Relaxed surfaces of KSr2Ni5Ge5 (P4/nmm)

Miller indices refer to the conventional cell with roughly a = 4.1 Å, c = 28.7 Å. A slab's termination, or an adsorbate's site, needn't be the most stable one. Unless it was free, the lattice is the bulk crystal's, which may come from another functional.

A (001) slab (10 Ge, 2 K, 10 Ni and 4 Sr atoms), relaxed in r2SCAN+rVV10:
26
Lattice="4.1337 0 0 0 4.1337 0 0 0 41.5159" pbc="T T F"
K 3.1 3.1 7.702
Ge 1.033 1.033 9.386
Ni 3.1 1.033 10.477
Ni 1.033 3.1 10.477
Ge 3.1 3.1 11.557
Sr 1.033 1.033 13.059
Ge 3.1 3.1 14.528
Ni 3.1 1.033 15.632
Ni 1.033 3.1 15.632
Ge 1.033 1.033 16.755
Sr 3.1 3.1 18.194
Ge 1.033 1.033 19.64
Ni 3.1 1.033 20.758
Ni 1.033 3.1 20.758
Ge 3.1 3.1 21.876
Sr 1.033 1.033 23.322
Ge 3.1 3.1 24.761
Ni 3.1 1.033 25.884
Ni 1.033 3.1 25.884
Ge 1.033 1.033 26.988
Sr 3.1 3.1 28.457
Ge 1.033 1.033 29.958
Ni 3.1 1.033 31.039
Ni 1.033 3.1 31.039
Ge 3.1 3.1 32.129
K 1.033 1.033 33.814

A (101) slab (30 Ge, 6 K, 30 Ni and 12 Sr atoms), relaxed in r2SCAN+rVV10 with the first 32 atoms held:
78
Lattice="4.1337 0 0 0 28.8332 0 0 0 29.062" pbc="T T F"
Ni 1.033 17.011 12.032
Ni 3.1 3.748 12.199
Sr 3.1 19.567 12.402
Sr 1.033 6.303 12.569
Ni 1.033 22.122 12.772
Ni 3.1 8.859 12.939
Ge 3.1 23.235 12.933
Ge 1.033 9.969 13.1
Ge 3.1 26.093 13.347
Ni 1.033 27.203 13.508
K 1.033 14.063 13.693
Sr 3.1 0.911 13.876
Ni 3.1 16.715 14.077
Ni 1.033 3.452 14.244
Ge 1.033 17.787 14.233
Ge 3.1 4.55 14.403
Ge 1.033 20.727 14.658
Ge 3.1 7.49 14.829
Ni 3.1 21.825 14.818
Ni 1.033 8.563 14.985
Sr 1.033 24.366 15.186
K 3.1 11.214 15.369
Ni 3.1 26.907 15.554
Ge 1.033 28.018 15.715
Ge 3.1 15.309 15.962
Ge 1.033 2.042 16.129
Ni 1.033 16.418 16.123
Ni 3.1 3.156 16.29
Sr 3.1 18.974 16.493
Sr 1.033 5.711 16.66
Ni 1.033 21.529 16.863
Ni 3.1 8.267 17.03
Ge 3.1 17.329 7.489
Ni 1.033 17.888 8.13
Sr 3.1 20.476 8.133
Ge 3.1 23.792 8.757
Ni 1.033 22.832 9.031
K 1.033 14.986 9.13
Ge 3.1 26.901 9.161
Sr 3.1 1.551 9.699
Ni 1.033 27.721 9.691
Ni 3.1 17.538 9.851
Ge 3.1 5.143 10.26
Ge 1.033 18.561 10.262
Ni 1.033 4.15 10.506
K 3.1 11.184 10.524
Ge 1.033 21.232 10.639
Ge 3.1 7.913 10.666
Ni 3.1 22.417 10.711
Sr 1.033 25.023 11.007
Ni 1.033 8.78 11.172
Ni 3.1 27.565 11.458
Ge 1.033 28.705 11.72
Ge 3.1 16.028 11.754
Ge 1.033 2.551 12.095
Ge 3.1 22.726 16.967
Ge 1.033 9.249 17.308
Ge 3.1 25.406 17.342
Ni 1.033 26.546 17.604
Ni 3.1 16.497 17.89
Sr 3.1 0.254 18.055
Ni 1.033 2.861 18.351
Ge 3.1 4.045 18.423
Ge 1.033 17.365 18.396
K 1.033 14.093 18.538
Ni 3.1 21.128 18.556
Ge 3.1 6.717 18.799
Ge 1.033 20.134 18.802
Ni 1.033 7.74 19.211
Sr 1.033 23.727 19.363
Ni 3.1 26.39 19.371
K 3.1 10.291 19.932
Ge 1.033 27.21 19.901
Ni 3.1 2.445 20.031
Ge 1.033 1.485 20.304
Sr 1.033 4.802 20.929
Ni 3.1 7.39 20.932
Ge 1.033 7.949 21.573

A (100) slab (30 Ge, 6 K, 30 Ni and 12 Sr atoms), relaxed in r2SCAN+rVV10 with the first 26 atoms held:
78
Lattice="4.1337 0 0 0 28.5353 0 0 0 25.8942" pbc="T T F"
Ni 3.1 0 11.914
Sr 1.033 2.567 11.914
Ni 3.1 5.135 11.914
Ge 1.033 6.244 11.914
Ge 1.033 9.215 11.914
Ni 3.1 10.299 11.914
K 1.033 12.978 11.914
Ge 1.033 17.115 11.914
Ni 3.1 18.236 11.914
Sr 1.033 20.819 11.914
Ni 3.1 23.401 11.914
Ge 1.033 24.526 11.914
Ge 1.033 27.413 11.914
Ni 1.033 0 13.981
Ge 3.1 1.122 13.981
Ge 3.1 4.01 13.981
Ni 1.033 5.135 13.981
Sr 3.1 7.717 13.981
Ni 1.033 10.299 13.981
Ge 3.1 11.42 13.981
K 3.1 15.557 13.981
Ni 1.033 18.236 13.981
Ge 3.1 19.32 13.981
Ge 3.1 22.291 13.981
Ni 1.033 23.401 13.981
Sr 3.1 25.968 13.981
K 1.033 12.155 7.036
Ge 1.033 17.665 7.515
Sr 1.033 20.948 7.624
Ge 1.033 27.658 7.64
Sr 1.033 2.593 7.668
Ge 1.033 6.189 7.71
Ge 1.033 8.959 7.71
Ge 1.033 24.358 7.675
Ni 3.1 18.363 8.023
Ni 3.1 5.243 8.099
Ni 3.1 9.905 8.105
Ni 3.1 23.484 8.095
Ni 3.1 28.518 8.054
K 3.1 15.632 9.505
Sr 3.1 25.995 9.708
Ni 1.033 0.058 9.834
Ni 1.033 5.077 9.827
Ni 1.033 10.222 9.774
Ge 3.1 11.391 9.834
Ni 1.033 18.336 9.81
Ni 1.033 23.359 9.836
Ge 3.1 1.223 9.933
Ge 3.1 3.91 9.92
Sr 3.1 7.637 9.86
Ge 3.1 22.185 9.942
Ge 3.1 19.471 9.957
Ge 1.033 9.065 15.937
Ge 1.033 6.35 15.953
Sr 1.033 20.898 16.034
Ge 1.033 24.625 15.974
Ge 1.033 27.313 15.961
Ni 3.1 5.176 16.058
Ni 3.1 10.2 16.084
Ge 1.033 17.144 16.06
Ni 3.1 18.313 16.121
Ni 3.1 23.458 16.067
Ni 3.1 28.477 16.06
Sr 1.033 2.54 16.186
K 1.033 12.903 16.389
Ni 1.033 0.017 17.84
Ni 1.033 5.051 17.799
Ni 1.033 18.63 17.789
Ni 1.033 23.292 17.795
Ni 1.033 10.172 17.871
Ge 3.1 4.177 18.219
Ge 3.1 19.576 18.185
Ge 3.1 22.346 18.185
Sr 3.1 25.942 18.226
Ge 3.1 0.877 18.254
Sr 3.1 7.587 18.271
Ge 3.1 10.87 18.379
K 3.1 16.38 18.858

A (102) slab (30 Ge, 6 K, 30 Ni and 12 Sr atoms), relaxed in r2SCAN+rVV10 with the first 34 atoms held:
78
Lattice="4.1337 0 0 0 29.7088 0 0 0 28.9614" pbc="T T F"
Ni 3.1 21.038 12.059
Sr 3.1 29.011 12.217
Ge 3.1 14.426 12.295
Ni 3.1 7.304 12.384
Ni 1.033 15.503 12.607
Ge 1.033 8.381 12.696
Sr 1.033 23.504 12.774
Ni 1.033 1.769 12.932
Ge 3.1 2.834 13.241
Sr 3.1 17.983 13.326
Ni 3.1 25.97 13.488
K 1.033 12.355 13.847
Ge 1.033 27.048 13.8
Ni 1.033 20.463 14.044
Ge 3.1 5.688 14.067
Ni 1.033 6.729 14.369
Ge 3.1 21.544 14.358
Ge 1.033 0.113 14.604
Ni 3.1 14.928 14.593
Ni 3.1 1.193 14.917
Ge 1.033 15.969 14.894
K 3.1 9.302 15.114
Ge 3.1 24.318 15.161
Ni 1.033 25.395 15.473
Sr 1.033 3.673 15.635
Ge 1.033 18.822 15.721
Ni 3.1 19.888 16.03
Sr 3.1 27.861 16.188
Ge 3.1 13.276 16.266
Ni 3.1 6.154 16.354
Ni 1.033 14.353 16.578
Ge 1.033 7.231 16.666
Sr 1.033 22.354 16.744
Ni 1.033 0.618 16.902
Ge 1.033 21.737 7.677
Ge 3.1 16.16 8.279
Ni 3.1 22.259 8.35
Sr 1.033 24.878 8.704
Ni 1.033 16.665 8.954
Sr 3.1 19.287 9.099
K 1.033 13.714 9.59
Ge 1.033 28.205 9.76
Ni 3.1 27.187 9.882
Ni 1.033 21.728 10.037
Ge 3.1 6.759 10.074
K 3.1 10.003 10.442
Ge 1.033 1.187 10.549
Ge 3.1 22.798 10.52
Ni 1.033 7.431 10.664
Ni 3.1 16.207 10.66
Ge 1.033 17.283 11.094
Ni 3.1 1.99 11.155
Ge 3.1 25.374 11.239
Sr 1.033 4.564 11.351
Ni 1.033 26.53 11.48
Ge 1.033 19.993 11.705
Ge 3.1 1.664 17.256
Ni 3.1 24.835 17.481
Sr 3.1 17.093 17.61
Ge 1.033 25.991 17.723
Ni 1.033 19.666 17.807
Ge 3.1 4.374 17.867
Ni 1.033 5.45 18.301
Ni 3.1 14.226 18.297
Ge 3.1 20.47 18.412
Ge 1.033 28.567 18.441
K 1.033 11.653 18.52
Ge 1.033 14.898 18.887
Ni 3.1 29.637 18.924
Ni 1.033 24.178 19.08
Ge 3.1 23.16 19.201
K 3.1 7.942 19.372
Sr 1.033 2.369 19.862
Ni 3.1 4.991 20.007
Sr 3.1 26.487 20.257
Ni 1.033 29.106 20.611
Ge 1.033 5.497 20.683
Ge 3.1 29.628 21.284

A (103) slab (30 Ge, 6 K, 30 Ni and 12 Sr atoms), relaxed in r2SCAN+rVV10 with the first 26 atoms held:
78
Lattice="4.1337 0 0 0 31.1135 0 0 0 26.5591" pbc="T T F"
Ge 3.1 12.814 11.571
Ge 1.033 18.384 11.738
Ge 3.1 23.906 11.885
Ni 1.033 13.842 12.018
Ge 1.033 29.436 12.034
Ge 3.1 3.921 12.214
Ni 3.1 19.402 12.181
Ni 1.033 24.935 12.332
Ni 3.1 30.468 12.483
Ni 1.033 4.915 12.646
K 1.033 10.561 12.846
Sr 3.1 16.21 13.047
Sr 1.033 21.757 13.204
Sr 3.1 27.29 13.355
Sr 1.033 1.722 13.512
K 3.1 7.372 13.713
Ni 3.1 13.018 13.914
Ni 1.033 18.578 14.076
Ni 3.1 24.111 14.227
Ge 1.033 14.012 14.346
Ni 1.033 29.644 14.378
Ni 3.1 4.091 14.541
Ge 3.1 19.61 14.525
Ge 1.033 25.14 14.675
Ge 3.1 30.662 14.821
Ge 1.033 5.119 14.988
Ge 3.1 14.939 7.793
Ge 1.033 20.394 7.949
Ge 3.1 25.909 8.108
Ge 1.033 0.296 8.262
Ge 3.1 5.684 8.451
Ni 1.033 15.373 8.536
Ni 3.1 20.863 8.681
K 1.033 12.394 8.785
Ni 1.033 26.382 8.838
Ni 3.1 0.795 8.988
Sr 3.1 17.917 9.041
Ni 1.033 6.235 9.162
Sr 1.033 23.421 9.187
Sr 3.1 28.942 9.34
K 3.1 8.796 9.35
Sr 1.033 3.313 9.488
Ni 3.1 14.754 10.168
Ni 1.033 20.283 10.307
Ni 3.1 25.81 10.464
Ni 1.033 0.222 10.616
Ge 1.033 15.774 10.733
Ni 3.1 5.755 10.802
Ge 3.1 21.342 10.878
Ge 1.033 26.867 11.033
Ge 3.1 1.269 11.188
Ge 1.033 6.861 11.326
Ge 3.1 11.071 15.233
Ge 1.033 16.664 15.371
Ge 3.1 22.18 15.526
Ge 1.033 27.705 15.681
Ge 3.1 2.159 15.826
Ni 1.033 12.177 15.757
Ni 3.1 17.711 15.943
Ni 1.033 23.236 16.095
Ni 3.1 28.764 16.252
Ni 1.033 3.179 16.392
Sr 3.1 14.62 17.071
K 1.033 9.137 17.209
Sr 1.033 20.104 17.219
Ni 3.1 11.698 17.397
Sr 3.1 25.625 17.372
Sr 1.033 0.016 17.518
Ni 1.033 17.138 17.571
Ni 3.1 22.664 17.721
K 3.1 5.539 17.774
Ni 1.033 28.184 17.879
Ni 3.1 2.56 18.023
Ge 1.033 12.249 18.108
Ge 3.1 17.637 18.297
Ge 1.033 23.137 18.451
Ge 3.1 28.652 18.61
Ge 1.033 2.994 18.766
